Relaxed structures: P21/c Pb2O3(10-1) on Pnma LaYO3(100)

1 cell of Pb2O3(10-1) on 1 of LaYO3(100), with [010] along [001]; the film is strained by +3.7% and +0.0% in the plane and −0.9% along its normal. The learned potential PET-MAD placed the film on the substrate, for up to three pairs of terminations. DFT then relaxed up to 6 Å on each side of the interface, with the rest of the substrate held and the rest of the film rigid, and the same atoms of each slab alone.

The interface (12 La, 78 O, 28 Pb and 12 Y atoms), relaxed in r2SCAN+rVV10:
130
Lattice="5.8676 0 0 0 8.4871 0 0 0 53.76" pbc="T T F"
O 5.118 0.135 7.314
O 5.119 4.106 7.316
O 2.282 2.12 7.781
La 5.817 6.365 7.965
Y 3.102 0.098 8.175
Y 3.101 4.144 8.176
La 0.062 2.122 8.268
O 3.574 6.364 8.386
O 1.266 4.877 9.338
O 1.265 7.856 9.335
O 4.008 0.545 10.047
O 4.009 3.692 10.046
O 0.772 2.121 10.725
La 2.799 6.365 10.81
Y 0.029 0.01 11.129
Y 0.031 4.232 11.13
O 5.147 6.366 11.43
La 3.021 2.121 11.49
O 1.808 4.83 12.333
O 1.808 7.901 12.333
O 4.741 0.587 13.014
O 4.741 3.657 13.014
O 2.17 2.122 13.828
La 0.093 6.365 13.89
Y 2.934 0 14.192
Y 2.934 4.244 14.192
La 5.774 2.122 14.494
O 3.697 6.365 14.556
O 1.126 4.83 15.37
O 1.126 7.901 15.37
O 4.06 0.587 16.051
O 4.06 3.657 16.051
O 0.764 2.122 16.866
La 2.841 6.365 16.927
Y 0 0 17.23
Y 0 4.244 17.23
La 3.027 2.122 17.532
O 5.104 6.365 17.593
O 1.808 4.83 18.408
O 1.808 7.901 18.408
O 4.741 0.587 19.089
O 4.741 3.657 19.089
O 2.196 2.126 19.966
La 0.096 6.381 19.989
Y 2.941 4.245 20.248
Y 2.936 0.007 20.256
La 5.76 2.106 20.613
O 3.686 6.373 20.592
O 1.158 4.851 21.5
O 1.11 7.94 21.451
O 4.161 0.579 22.086
O 4.114 3.707 22.101
O 0.682 2.145 22.945
La 2.889 6.359 22.921
La 2.952 2.099 23.449
Y 0.001 4.303 23.356
Y 0.026 8.459 23.404
O 5.101 6.385 23.625
O 2.115 8.189 24.151
O 1.99 4.671 24.416
O 4.605 3.52 25.139
O 4.825 0.654 25.445
O 1.885 2.094 25.751
Pb 2.764 4.032 26.312
Pb 2.749 8.442 26.297
Pb 5.71 2.276 26.556
Pb 5.745 6.224 26.648
O 3.571 5.807 27.13
O 0.764 4.189 27.288
O 3.885 2.801 27.798
O 0.829 1.353 28.32
O 3.72 8.409 28.774
O 0.567 6.785 28.87
Pb 2.791 1.779 29.433
Pb 2.76 6.285 29.412
Pb 5.664 0.06 29.782
Pb 5.667 3.991 29.804
O 2.021 3.55 30.269
O 4.742 1.909 30.499
O 1.686 0.523 30.905
O 4.618 7.566 31.477
O 1.81 6.179 31.886
O 4.951 4.525 32.11
Pb 2.739 4.059 32.572
Pb 2.72 8.029 32.611
Pb 5.712 6.307 32.945
Pb 5.695 1.793 32.992
O 3.483 1.321 33.454
O 0.756 8.154 33.674
O 3.808 6.762 34.077
O 0.877 5.327 34.653
O 3.687 3.938 35.063
O 0.547 2.287 35.286
Pb 2.759 1.815 35.747
Pb 2.778 5.788 35.788
Pb 5.652 4.067 36.123
Pb 5.671 8.034 36.165
O 2.016 7.568 36.63
O 4.742 5.916 36.852
O 1.686 4.529 37.257
O 4.618 3.086 37.829
O 1.81 1.698 38.238
O 4.951 0.045 38.462
Pb 2.739 8.066 38.925
Pb 2.72 3.549 38.964
Pb 5.712 1.826 39.297
Pb 5.695 5.8 39.345
O 3.483 5.327 39.806
O 0.756 3.673 40.026
O 3.808 2.282 40.429
O 0.877 0.847 41.005
O 3.687 7.944 41.415
O 0.526 6.246 41.577
Pb 2.757 5.823 42.09
Pb 2.793 1.276 42.186
Pb 5.659 8.023 42.418
Pb 5.748 3.51 42.562
O 2.076 3.014 43.138
O 4.817 1.374 43.262
O 1.66 8.399 43.539
O 4.43 6.992 43.949
O 1.547 5.569 44.508
O 4.901 3.87 44.86
Pb 2.544 7.463 45.349
Pb 2.664 3.692 45.419
Pb 5.459 5.857 45.433
Pb 5.442 1.241 45.589
O 3.36 0.779 45.964
O 0.551 7.591 46.221
O 3.574 5.88 46.42

The strained slab of P21/c Pb2O3(10-1) alone (42 O and 28 Pb atoms), relaxed in r2SCAN+rVV10:
70
Lattice="5.8676 0 0 0 8.4871 0 0 0 34.56" pbc="T T F"
O 4.837 3.992 6.833
O 2.007 2.304 7.021
O 5.048 0.632 7.299
Pb 2.97 0.172 7.652
Pb 2.955 4.026 7.827
Pb 5.739 6.171 7.813
Pb 0.013 2.424 7.905
O 3.534 5.998 8.398
O 0.994 4.318 8.737
O 3.962 2.872 9.297
O 0.888 1.475 9.703
O 3.589 0.017 9.982
O 0.48 6.87 10.101
Pb 2.664 6.368 10.68
Pb 2.75 1.854 10.834
Pb 5.614 0.112 11.043
Pb 5.646 4.055 11.161
O 1.998 3.625 11.667
O 4.725 1.928 11.823
O 1.669 0.541 12.229
O 4.601 7.584 12.8
O 1.793 6.197 13.21
O 4.934 4.544 13.434
Pb 2.722 4.077 13.896
Pb 2.702 8.048 13.935
Pb 5.678 1.812 14.316
Pb 5.695 6.325 14.269
O 3.466 1.339 14.778
O 0.739 8.172 14.998
O 3.791 6.78 15.401
O 0.86 5.346 15.977
O 3.67 3.956 16.387
O 0.53 2.305 16.61
Pb 2.741 1.833 17.071
Pb 2.761 5.806 17.112
Pb 5.635 4.086 17.447
Pb 5.654 8.052 17.489
O 1.999 7.587 17.954
O 4.725 5.934 18.176
O 1.669 4.548 18.581
O 4.601 3.104 19.153
O 1.793 1.717 19.562
O 4.934 0.063 19.786
Pb 2.722 8.084 20.249
Pb 2.702 3.567 20.288
Pb 5.695 1.845 20.621
Pb 5.678 5.819 20.669
O 3.466 5.346 21.131
O 0.739 3.692 21.35
O 3.791 2.3 21.753
O 0.86 0.865 22.329
O 3.67 7.963 22.739
O 0.509 6.264 22.901
Pb 2.739 5.842 23.414
Pb 2.775 1.294 23.51
Pb 5.642 8.041 23.742
Pb 5.731 3.528 23.886
O 2.059 3.032 24.462
O 4.8 1.393 24.586
O 1.643 8.418 24.863
O 4.413 7.01 25.273
O 1.53 5.587 25.832
O 4.884 3.888 26.184
Pb 2.647 3.71 26.743
Pb 2.527 7.481 26.673
Pb 5.442 5.875 26.757
Pb 5.425 1.26 26.913
O 3.342 0.798 27.288
O 0.534 7.609 27.545
O 3.557 5.899 27.744
